Relaxed point defects in Sc6WO12 (R-3)

Each is one defect in a periodic cell, named by the atoms that it adds and removes. Nearby atoms may have rearranged, and its site needn't be the most stable one. Unless it was free, the lattice is the bulk crystal's, which may come from another functional.

Mg in place of one Sc atom (MgO72Sc35W6, charge +1), loosely relaxed in r2SCAN:
114
Lattice="0 -10.6715 -2.9092 -9.2418 -5.3357 2.9092 -9.2418 0 -8.7277" pbc="T T T"
W -9.259 -10.659 -11.623
O -10.848 -10.47 -10.587
O -12.76 -11.798 -9.254
O -8.506 -7.069 -9.234
Sc -10.599 -7.131 -8.954
Sc -10.1 -3.358 -8.963
Sc -14.712 -11.313 -8.942
Sc -11.429 -10.366 -8.482
Sc -7.972 -8.936 -8.465
O -10.361 -12.195 -8.178
O -16.604 -10.869 -8.168
O -7.295 -10.858 -8.196
O -10.002 -8.982 -8.188
O -11.972 -2.869 -8.186
O -17.511 -14.715 -7.685
O -13.309 -9.504 -7.691
O -15.472 -7.783 -7.663
O -6.21 -7.834 -7.68
O -12.955 -6.699 -7.687
O -8.612 -1.447 -7.651
O -14.858 -14.628 -6.908
O -12.317 -13.523 -6.897
O -7.698 -5.517 -6.86
O -9.831 -3.845 -6.861
O -14.468 -11.814 -6.784
O -10.356 -6.54 -6.826
O -17.382 -9.105 -6.357
O -8.496 -12.353 -6.311
O -11.288 -10.526 -6.326
O -8.082 -9.139 -6.342
O -13.106 -4.376 -6.345
O -6.509 -2.468 -6.344
Sc -7.065 -10.91 -6.066
Sc -15.223 -4.402 -6.071
Sc -5.843 -4.37 -6.119
Sc -11.692 -2.923 -6.052
Sc -10.598 -12.421 -6.045
Sc -16.404 -10.914 -6.048
Mg -9.967 -9.096 -6.036
O -11.059 -7.509 -5.95
W -13.884 -13.464 -5.812
Sc -13.226 -10.37 -5.741
W -9.163 -5.21 -5.679
Sc -3.785 -10.047 -5.564
Sc -16.05 -7.707 -5.578
Sc -6.782 -7.72 -5.591
Sc -12.587 -6.182 -5.61
Sc -8.388 -1.915 -5.567
O -15.022 -9.531 -5.305
O -5.721 -9.533 -5.276
O -14.646 -6.26 -5.28
O -5.37 -6.229 -5.336
O -13.274 -14.981 -4.849
O -10.833 -5.038 -4.764
O -12.881 -12.222 -4.736
O -8.58 -6.704 -4.727
O -8.24 -3.961 -4.701
O -7.653 -10.884 -3.959
O -9.925 -9.243 -4.007
O -5.509 -3.924 -4.02
O -10.244 -11.98 -3.923
O -5.209 -1.198 -3.941
O -12.997 -9.731 -3.678
O -6.495 -7.773 -3.461
O -12.685 -6.655 -3.537
O -3.498 -6.464 -3.47
O -3.857 -9.754 -3.432
Sc -5.443 -5.963 -3.175
Sc -10.134 -14.029 -3.14
Sc -5.932 -9.715 -3.138
Sc -2.485 -8.279 -3.143
Sc -14.655 -6.044 -3.14
W -9.231 -10.664 -2.938
Sc -11.61 -8.424 -2.945
W -4.636 -2.675 -2.871
Sc -12.512 -11.618 -2.713
Sc -8.35 -7.29 -2.652
Sc -11.375 -5.174 -2.673
Sc -2.158 -5.07 -2.671
Sc -6.798 -13.044 -2.629
Sc -3.324 -11.611 -2.646
Sc -7.977 -3.546 -2.591
O -12.007 -13.561 -2.377
O -5.417 -11.584 -2.357
O -10.322 -6.915 -2.352
O -1.143 -6.896 -2.358
O -7.332 -5.468 -2.376
O -10.057 -3.628 -2.376
O -10.886 -10.391 -1.891
O -8.293 -9.364 -1.89
O -4.03 -4.194 -1.861
O -8.653 -12.108 -1.82
O -6.214 -2.478 -1.844
O -3.649 -1.408 -1.83
O -9.886 -14.527 -1.052
O -5.27 -6.541 -1.08
O -5.666 -9.268 -1.039
O -12.217 -8.22 -0.98
O -3.047 -8.246 -1.021
O -0.962 -1.295 -1.033
O -6.525 -13.127 -0.519
O -8.442 -7.057 -0.529
O -11.151 -5.169 -0.539
O -1.899 -5.161 -0.524
O -8.153 -3.764 -0.504
Sc -10.521 -7.079 -0.19
Sc -7.088 -5.576 -0.233
W -4.667 -7.984 -0.002
Sc -7.916 -8.936 0.225
Sc -3.779 -4.655 0.236
Sc -8.418 -12.666 0.26
O -9.995 -8.958 0.534
O -5.747 -4.187 0.534
O -7.658 -5.535 1.857

Mg in place of one Sc atom (MgO72Sc35W6, charge +3), loosely relaxed in r2SCAN:
114
Lattice="0 -10.6715 -2.9092 -9.2418 -5.3357 2.9092 -9.2418 0 -8.7277" pbc="T T T"
O -10.899 -10.45 -10.669
O -12.785 -11.798 -9.304
O -8.518 -7.099 -9.211
Sc -10.109 -3.315 -8.974
Sc -14.739 -11.332 -8.944
Sc -10.617 -7.06 -8.879
Sc -11.503 -10.268 -8.71
Sc -7.892 -8.949 -8.457
O -16.628 -10.887 -8.168
O -7.298 -10.872 -8.2
O -9.981 -8.997 -8.202
O -11.997 -2.868 -8.205
O -10.454 -12.021 -8.057
O -13.311 -9.605 -7.734
O -6.118 -7.811 -7.651
O -12.848 -6.785 -7.683
O -17.555 -14.74 -7.641
O -15.428 -7.82 -7.642
O -8.678 -1.449 -7.642
O -14.845 -14.616 -6.912
O -12.291 -13.578 -6.925
O -7.688 -5.526 -6.873
O -14.497 -11.82 -6.791
O -10.311 -6.595 -6.759
O -9.875 -3.782 -6.822
O -8.068 -9.098 -6.377
O -6.562 -2.454 -6.359
O -8.5 -12.388 -6.332
O -17.393 -9.096 -6.345
O -13.025 -4.44 -6.348
O -11.113 -9.664 -6.226
Sc -16.431 -10.921 -6.058
Sc -7.082 -10.933 -6.083
Sc -15.142 -4.43 -6.086
Sc -5.967 -4.371 -6.064
Sc -11.721 -2.859 -6.06
Sc -10.602 -12.473 -5.976
W -13.857 -13.453 -5.85
W -9.242 -5.258 -5.799
Sc -13.327 -10.282 -5.748
Mg -9.682 -8.295 -5.717
Sc -12.464 -6.253 -5.667
Sc -3.773 -10.034 -5.577
O -11.884 -8.674 -5.57
Sc -16.073 -7.672 -5.573
Sc -6.702 -7.723 -5.583
Sc -8.456 -1.922 -5.554
O -5.73 -9.557 -5.295
O -15.062 -9.53 -5.287
O -14.588 -6.288 -5.302
O -5.341 -6.227 -5.33
O -12.705 -12.105 -4.908
O -13.24 -14.917 -4.828
O -8.584 -6.799 -4.781
O -10.816 -5.128 -4.723
O -8.271 -4.029 -4.749
O -10.23 -11.907 -3.967
O -7.679 -10.853 -4
O -5.597 -3.926 -3.988
O -5.209 -1.215 -3.978
O -9.807 -9.079 -3.876
O -13.101 -9.739 -3.584
O -12.662 -6.669 -3.569
O -3.876 -9.738 -3.455
O -6.474 -7.782 -3.462
O -3.484 -6.475 -3.48
Sc -5.948 -9.726 -3.153
Sc -14.65 -6.087 -3.169
Sc -5.427 -5.968 -3.166
Sc -10.103 -14.017 -3.143
Sc -2.472 -8.286 -3.136
W -9.193 -10.648 -2.918
Sc -11.629 -8.435 -2.935
W -4.649 -2.678 -2.881
Sc -12.488 -11.62 -2.738
Sc -3.367 -11.618 -2.704
Sc -8.373 -7.347 -2.681
Sc -11.376 -5.176 -2.678
Sc -2.162 -5.071 -2.685
Sc -7.932 -3.587 -2.663
Sc -6.788 -13.086 -2.632
O -11.98 -13.549 -2.392
O -5.449 -11.593 -2.37
O -7.326 -5.514 -2.374
O -10.06 -3.599 -2.396
O -10.337 -6.907 -2.328
O -1.151 -6.888 -2.332
O -10.887 -10.388 -1.926
O -8.218 -9.407 -1.851
O -4.044 -4.206 -1.877
O -3.656 -1.402 -1.859
O -8.652 -12.11 -1.842
O -6.218 -2.46 -1.844
O -9.826 -14.492 -1.051
O -5.63 -9.271 -1.057
O -5.213 -6.553 -1.057
O -0.959 -1.275 -1.056
O -2.999 -8.312 -0.984
O -12.24 -8.24 -0.984
O -6.534 -13.168 -0.514
O -8.436 -7.077 -0.525
O -11.127 -5.142 -0.534
O -1.89 -5.136 -0.523
O -8.139 -3.786 -0.536
Sc -7.096 -5.586 -0.265
Sc -10.531 -7.069 -0.205
W -4.681 -8.014 -0.012
Sc -7.944 -8.947 0.241
Sc -3.766 -4.671 0.222
Sc -8.441 -12.695 0.257
O -10.009 -8.947 0.534
O -5.732 -4.221 0.54
O -7.629 -5.576 1.886
W -9.232 -5.323 2.888

Mg in place of one Sc atom (MgO72Sc35W6, atomic moments summing to 0.9 μB), loosely relaxed in r2SCAN:
114
Lattice="0 -10.6715 -2.9092 -9.2418 -5.3357 2.9092 -9.2418 0 -8.7277" pbc="T T T"
O -10.839 -10.459 -10.586
O -12.752 -11.804 -9.27
O -8.457 -7.074 -9.268
Sc -14.71 -11.331 -8.976
Sc -10.531 -7.061 -8.943
Sc -10.084 -3.328 -8.95
W -13.862 -8.006 -8.719
Sc -7.821 -8.937 -8.556
Sc -11.428 -10.418 -8.475
O -10.367 -12.217 -8.197
O -16.589 -10.858 -8.197
O -7.36 -10.881 -8.195
O -9.92 -9.003 -8.197
O -11.975 -2.865 -8.196
O -17.513 -14.717 -7.699
O -13.267 -9.502 -7.676
O -15.451 -7.803 -7.681
O -6.208 -7.783 -7.67
O -12.879 -6.73 -7.673
O -8.621 -1.475 -7.687
O -12.278 -13.555 -6.875
O -14.493 -11.873 -6.883
O -10.175 -6.6 -6.881
O -7.628 -5.552 -6.861
O -14.886 -14.615 -6.844
O -9.839 -3.818 -6.849
O -8.483 -12.41 -6.356
O -11.152 -10.488 -6.381
O -8.211 -9.113 -6.406
O -13.089 -4.407 -6.353
O -6.508 -2.467 -6.363
O -17.368 -9.13 -6.348
Sc -10.557 -12.395 -6.069
Sc -7.109 -10.958 -6.082
Sc -16.32 -10.934 -6.052
Sc -15.174 -4.397 -6.055
Sc -5.943 -4.395 -6.052
Sc -11.7 -2.945 -6.065
Mg -10.121 -8.736 -5.956
W -13.851 -13.323 -5.822
W -9.251 -5.361 -5.822
Sc -12.991 -9.965 -5.571
Sc -3.803 -9.998 -5.596
Sc -16.014 -7.733 -5.579
Sc -6.816 -7.681 -5.606
Sc -12.544 -6.285 -5.577
Sc -8.415 -2.042 -5.599
O -14.97 -9.541 -5.287
O -5.798 -9.519 -5.317
O -11.946 -8.195 -5.283
O -14.638 -6.263 -5.288
O -5.395 -6.274 -5.287
O -13.256 -14.827 -4.779
O -12.896 -12.059 -4.768
O -10.833 -5.129 -4.772
O -8.238 -4.042 -4.782
O -8.59 -6.76 -4.725
O -10.241 -11.929 -3.956
O -7.658 -10.883 -3.975
O -5.579 -3.955 -3.96
O -5.253 -1.178 -3.953
O -9.834 -9.157 -3.931
O -3.872 -9.729 -3.458
O -6.52 -7.803 -3.453
O -13.081 -9.734 -3.433
O -12.748 -6.455 -3.446
O -3.503 -6.471 -3.435
Sc -5.961 -9.735 -3.157
Sc -11.702 -8.254 -3.163
Sc -10.092 -13.992 -3.149
Sc -2.466 -8.286 -3.134
Sc -14.709 -5.998 -3.145
Sc -5.468 -6.012 -3.15
W -9.251 -10.65 -2.921
W -4.621 -2.671 -2.91
Sc -6.791 -13.065 -2.684
Sc -12.537 -11.599 -2.665
Sc -3.318 -11.601 -2.681
Sc -8.402 -7.344 -2.662
Sc -11.406 -5.057 -2.671
Sc -2.153 -5.076 -2.661
Sc -7.938 -3.612 -2.691
O -11.982 -13.534 -2.374
O -5.404 -11.599 -2.384
O -10.359 -6.86 -2.369
O -1.117 -6.882 -2.364
O -7.34 -5.535 -2.365
O -10.025 -3.594 -2.373
O -8.626 -12.161 -1.873
O -8.239 -9.403 -1.854
O -3.983 -4.14 -1.853
O -6.222 -2.476 -1.868
O -3.653 -1.378 -1.863
O -10.826 -10.469 -1.841
O -9.875 -14.527 -1.057
O -5.564 -9.27 -1.072
O -12.273 -8.19 -1.057
O -5.212 -6.524 -1.052
O -2.962 -8.245 -0.993
O -0.988 -1.277 -1.046
O -6.51 -13.138 -0.541
O -8.474 -7.069 -0.525
O -11.154 -5.13 -0.53
O -1.878 -5.149 -0.517
O -8.135 -3.801 -0.536
Sc -10.571 -7.061 -0.236
Sc -7.089 -5.596 -0.244
Sc -8.395 -12.659 0.217
Sc -7.947 -8.933 0.243
Sc -3.78 -4.677 0.241
O -10.025 -8.933 0.542
O -5.739 -4.209 0.531
O -7.651 -5.538 1.853
W -9.246 -5.336 2.897

Mg in place of one Sc atom (MgO72Sc35W6, charge +2, atomic moments summing to 0.9 μB), loosely relaxed in r2SCAN:
114
Lattice="0 -10.6715 -2.9092 -9.2418 -5.3357 2.9092 -9.2418 0 -8.7277" pbc="T T T"
O -10.853 -10.458 -10.585
O -12.759 -11.797 -9.262
O -8.491 -7.083 -9.271
O -11.128 -5.2 -9.208
Sc -10.568 -7.166 -9.049
Sc -14.71 -11.32 -8.942
Sc -10.101 -3.361 -8.946
Sc -11.435 -10.371 -8.488
Sc -7.94 -8.93 -8.477
O -10.377 -12.197 -8.169
O -16.598 -10.858 -8.178
O -7.293 -10.852 -8.188
O -9.985 -9 -8.202
O -11.987 -2.891 -8.18
O -17.497 -14.72 -7.705
O -13.311 -9.512 -7.688
O -15.473 -7.783 -7.657
O -6.205 -7.812 -7.673
O -12.925 -6.743 -7.607
O -8.637 -1.456 -7.65
O -14.883 -14.628 -6.892
O -12.314 -13.56 -6.893
O -10.176 -6.656 -6.87
O -7.721 -5.5 -6.858
O -14.473 -11.83 -6.8
O -9.84 -3.838 -6.833
O -17.385 -9.111 -6.352
O -8.506 -12.342 -6.301
O -11.296 -10.521 -6.331
O -8.072 -9.128 -6.349
O -13.138 -4.376 -6.32
O -6.525 -2.466 -6.337
Sc -16.402 -10.92 -6.06
Sc -7.06 -10.909 -6.064
Mg -9.944 -9.174 -6.072
O -11.004 -7.469 -6.135
Sc -15.276 -4.394 -6.053
Sc -5.817 -4.351 -6.115
Sc -11.715 -2.916 -6.051
Sc -10.615 -12.433 -6.041
W -13.889 -13.465 -5.816
Sc -13.231 -10.383 -5.742
Sc -3.791 -10.05 -5.568
Sc -16.072 -7.71 -5.569
Sc -6.774 -7.712 -5.584
Sc -12.669 -6.147 -5.579
W -9.118 -5.141 -5.636
Sc -8.398 -1.883 -5.566
O -15.025 -9.536 -5.303
O -5.724 -9.525 -5.274
O -14.681 -6.245 -5.255
O -5.371 -6.215 -5.337
O -13.284 -14.987 -4.85
O -10.834 -5.109 -4.811
O -12.869 -12.225 -4.744
O -8.569 -6.675 -4.716
O -8.204 -3.923 -4.67
O -7.663 -10.857 -3.973
O -9.949 -9.22 -4.043
O -5.497 -3.922 -4.012
O -10.246 -11.971 -3.931
O -5.207 -1.202 -3.932
O -12.994 -9.73 -3.692
O -12.688 -6.666 -3.55
O -3.5 -6.456 -3.474
O -3.856 -9.758 -3.435
O -6.493 -7.763 -3.449
Sc -2.502 -8.276 -3.166
Sc -5.441 -5.956 -3.168
Sc -10.139 -14.029 -3.141
Sc -5.927 -9.708 -3.149
Sc -14.665 -6.048 -3.115
W -9.231 -10.658 -2.948
W -0.031 -10.659 -2.899
Sc -11.61 -8.438 -2.926
W -4.632 -2.679 -2.859
Sc -12.512 -11.621 -2.715
Sc -3.321 -11.618 -2.655
Sc -11.375 -5.173 -2.673
Sc -2.166 -5.057 -2.684
Sc -6.78 -13.048 -2.625
Sc -8.353 -7.279 -2.64
Sc -7.968 -3.528 -2.553
O -12.011 -13.564 -2.384
O -5.42 -11.571 -2.357
O -10.333 -6.915 -2.35
O -1.142 -6.894 -2.387
O -7.323 -5.458 -2.358
O -10.052 -3.635 -2.382
O -10.89 -10.381 -1.904
O -8.314 -9.348 -1.898
O -8.648 -12.088 -1.839
O -4.018 -4.19 -1.839
O -6.209 -2.473 -1.829
O -3.643 -1.405 -1.833
O -9.89 -14.526 -1.056
O -5.663 -9.25 -1.04
O -12.209 -8.236 -0.96
O -3.051 -8.241 -1.027
O -5.23 -6.508 -1.035
O -0.988 -1.299 -1.021
O -6.528 -13.118 -0.523
O -8.451 -7.057 -0.523
O -11.158 -5.166 -0.547
O -8.153 -3.756 -0.488
Sc -10.53 -7.073 -0.18
Sc -7.089 -5.579 -0.218
W -4.674 -8.001 0.002
Sc -8.407 -12.654 0.236
Sc -7.938 -8.934 0.232
Sc -3.788 -4.689 0.252
O -10.009 -8.957 0.555
O -5.752 -4.193 0.553
O -7.673 -5.555 1.858
